Relaxed crystal structures

HfZr2N4 (Fd-3m), relaxed in r2SCAN:
{"group": "Fd-3m", "origin": 2, "cell": {"a": 9.107}, "sites": [["Hf", "8a", 0.125, 0.125, 0.125], ["Zr", "16d", 0.5, 0.5, 0.5], ["N", "32e", 0.2571, 0.2571, 0.2571]]}

Y2Th2N3 (R-3m), relaxed in r2SCAN:
{"group": "R-3m", "cell": {"a": 3.583, "c": 35.947}, "sites": [["Y", "6c", 0, 0, 0.1209], ["Th", "6c", 0, 0, 0.3755], ["N", "3a", 0, 0, 0], ["N", "6c", 0, 0, 0.2469]]}

Y2Th2N3 (R-3m), relaxed in r2SCAN:
{"group": "R-3m", "cell": {"a": 3.496, "c": 36.489}, "sites": [["Th", "6c", 0, 0, 0.1187], ["Y", "6c", 0, 0, 0.3716], ["N", "3a", 0, 0, 0], ["N", "6c", 0, 0, 0.2563]]}

Y3Th6N8 (P-31m), relaxed in r2SCAN:
{"group": "P-31m", "cell": {"a": 6.206, "c": 8.845}, "sites": [["Y", "1b", 0, 0, 0.5], ["Y", "2d", "1/3", "2/3", 0.5], ["Th", "6k", 0.3405, 0, 0.1721], ["N", "2c", "1/3", "2/3", 0], ["N", "6k", 0.6647, 0, 0.3408]]}

YTh2N3 (P-3m1), relaxed in r2SCAN:
{"group": "P-3m1", "cell": {"a": 3.594, "c": 8.825}, "sites": [["Y", "1b", 0, 0, 0.5], ["Th", "2d", "1/3", "2/3", 0.1703], ["N", "1a", 0, 0, 0], ["N", "2d", "2/3", "1/3", 0.3406]]}

YTh4N5 (R-3m), relaxed in r2SCAN:
{"group": "R-3m", "cell": {"a": 3.622, "c": 44.32}, "sites": [["Y", "3a", 0, 0, 0], ["Th", "6c", 0, 0, 0.3986], ["Th", "6c", 0, 0, 0.2005], ["N", "6c", 0, 0, 0.3016], ["N", "6c", 0, 0, 0.0981], ["N", "3b", 0, 0, 0.5]]}

Zr3W2N8 (Cmce), relaxed in r2SCAN:
{"group": "Cmce", "cell": {"a": 6.478, "b": 12.284, "c": 8.791}, "sites": [["Zr", "4a", 0, 0, 0], ["Zr", "8e", 0.25, 0.15, 0.25], ["W", "8f", 0, 0.3878, 0.1169], ["N", "8f", 0, 0.2572, 0.2273], ["N", "8f", 0, 0.0109, 0.2452], ["N", "16g", 0.2683, 0.115, 1.0042]]}

ZrW2N4 (P-3m1), relaxed in r2SCAN:
{"group": "P-3m1", "cell": {"a": 2.971, "c": 10.63}, "sites": [["Zr", "1a", 0, 0, 0], ["W", "2d", "2/3", "1/3", 0.2682], ["N", "2d", "1/3", "2/3", 0.1386], ["N", "2d", "1/3", "2/3", 0.3693]]}

Y2WN4 (Pnma), relaxed in r2SCAN:
{"group": "Pbnm", "cell": {"a": 5.461, "b": 11.462, "c": 6.895}, "sites": [["Y", "4a", 0, 0, 0], ["Y", "4c", 0.991, 0.2786, 0.25], ["W", "4c", 0.4324, 0.0965, 0.25], ["N", "4c", 0.7777, 0.0925, 0.25], ["N", "4c", 0.2207, 0.4511, 0.25], ["N", "8d", 0.2767, 0.1652, 0.0392]]}

Y6Zr3W3N16 (Pm), relaxed in r2SCAN:
{"group": "Pm", "cell": {"a": 11.385, "b": 6.754, "c": 5.489, "beta": 91.06}, "sites": [["Zr", "2c", 0.005, 0.2419, 0], ["Y", "2c", 0.4991, 0.2499, 0.4788], ["Y", "1a", 0.2735, 0, 0.9751], ["Y", "1b", 0.7241, 0.5, -0.0068], ["Y", "1b", 0.2178, 0.5, 0.4502], ["Y", "1a", 0.7812, 0, 0.4892], ["Zr", "1a", 0.0967, 0, 0.4337], ["W", "1b", 0.9101, 0.5, 0.5625], ["W", "1b", 0.399, 0.5, 0.9045], ["W", "1a", 0.596, 0, 0.0481], ["N", "1a", 0.0747, 0, 0.8049], ["N", "1b", 0.9144, 0.5, 0.2136], ["N", "1b", 0.4043, 0.5, 0.2484], ["N", "1a", 0.5952, 0, 0.7043], ["N", "1a", 0.4497, 0, 0.1967], ["N", "1b", 0.5468, 0.5, 0.7627], ["N", "1b", 0.0544, 0.5, 0.7304], ["N", "1a", 0.9432, 0, 0.2307], ["N", "2c", 0.1549, 0.2295, 0.2282], ["N", "2c", 0.8407, 0.287, 0.7157], ["N", "2c", 0.3318, 0.2831, 0.7446], ["N", "2c", 0.6648, 0.2139, 0.2081]]}

YZrTaN4 (Pnma), relaxed in PBEsol:
{"group": "Pbnm", "cell": {"a": 5.442, "b": 11.214, "c": 6.581}, "sites": [["Zr", "4a", 0, 0, 0], ["Y", "4c", 0.9835, 0.2756, 0.25], ["Ta", "4c", 0.4327, 0.09, 0.25], ["N", "4c", 0.7967, 0.0836, 0.25], ["N", "4c", 0.2509, 0.4419, 0.25], ["N", "8d", 0.2539, 0.1561, 0.0257]]}

Y7ZrW4N16 (P-1), relaxed in r2SCAN:
{"group": "P-1", "cell": {"a": 5.423, "b": 11.467, "c": 6.838, "alpha": 90.75, "beta": 90.08, "gamma": 90.48}, "sites": [["Zr", "1a", 0, 0, 0], ["Y", "1b", 0, 0, 0.5], ["Y", "1e", 0.5, 0.5, 0], ["Y", "1h", 0.5, 0.5, 0.5], ["Y", "2i", 0.9909, 0.2773, 0.2439], ["Y", "2i", 0.5143, 0.7805, 0.2517], ["W", "2i", 0.4301, 0.0931, 0.2395], ["W", "2i", 0.0687, 0.5975, 0.2514], ["N", "2i", 0.7804, 0.0879, 0.2345], ["N", "2i", 0.7219, 0.5947, 0.2519], ["N", "2i", 0.2178, 0.4514, 0.2493], ["N", "2i", 0.2668, 0.9478, 0.2413], ["N", "2i", 0.263, 0.1605, 0.0292], ["N", "2i", 0.2816, 0.1627, 0.4534], ["N", "2i", 0.2279, 0.6648, 0.0398], ["N", "2i", 0.2251, 0.6666, 0.4653]]}

Y7ZrW4N16 (Pm), relaxed in r2SCAN:
{"group": "Pm", "cell": {"a": 11.361, "b": 6.854, "c": 5.43, "beta": 89.88}, "sites": [["Y", "2c", 0, 0.2508, 0], ["Y", "2c", 0.492, 0.2474, 0.5117], ["Zr", "1a", 0.2761, 0, 0.9932], ["Y", "1b", 0.7152, 0.5, 0.0139], ["Y", "1b", 0.2166, 0.5, 0.4943], ["Y", "1a", 0.7752, 0, 0.5087], ["W", "1a", 0.1039, 0, 0.4315], ["W", "1b", 0.8985, 0.5, 0.5685], ["W", "1b", 0.3945, 0.5, 0.9476], ["W", "1a", 0.5893, 0, 0.0694], ["N", "1a", 0.105, 0, 0.781], ["N", "1b", 0.9049, 0.5, 0.2218], ["N", "1b", 0.401, 0.5, 0.291], ["N", "1a", 0.5928, 0, 0.7241], ["N", "1a", 0.4377, 0, 0.2136], ["N", "1b", 0.5409, 0.5, 0.7876], ["N", "1b", 0.046, 0.5, 0.7181], ["N", "1a", 0.9557, 0, 0.2873], ["N", "2c", 0.1723, 0.2087, 0.2647], ["N", "2c", 0.8317, 0.2867, 0.7266], ["N", "2c", 0.3251, 0.2814, 0.7996], ["N", "2c", 0.6586, 0.2108, 0.2265]]}

Y7ZrW4N16 (R-3m), relaxed in r2SCAN:
{"group": "R-3m", "cell": {"a": 6.535, "c": 31.851}, "sites": [["Zr", "3a", 0, 0, 0], ["Y", "3b", 0, 0, 0.5], ["Y", "18h", 0.5021, 0.4979, 0.2507], ["W", "6c", 0, 0, 0.1885], ["W", "6c", 0, 0, 0.6856], ["N", "6c", 0, 0, 0.1294], ["N", "6c", 0, 0, 0.627], ["N", "18h", 0.8266, 0.1734, 0.0373], ["N", "18h", 0.8247, 0.1753, 0.5416]]}
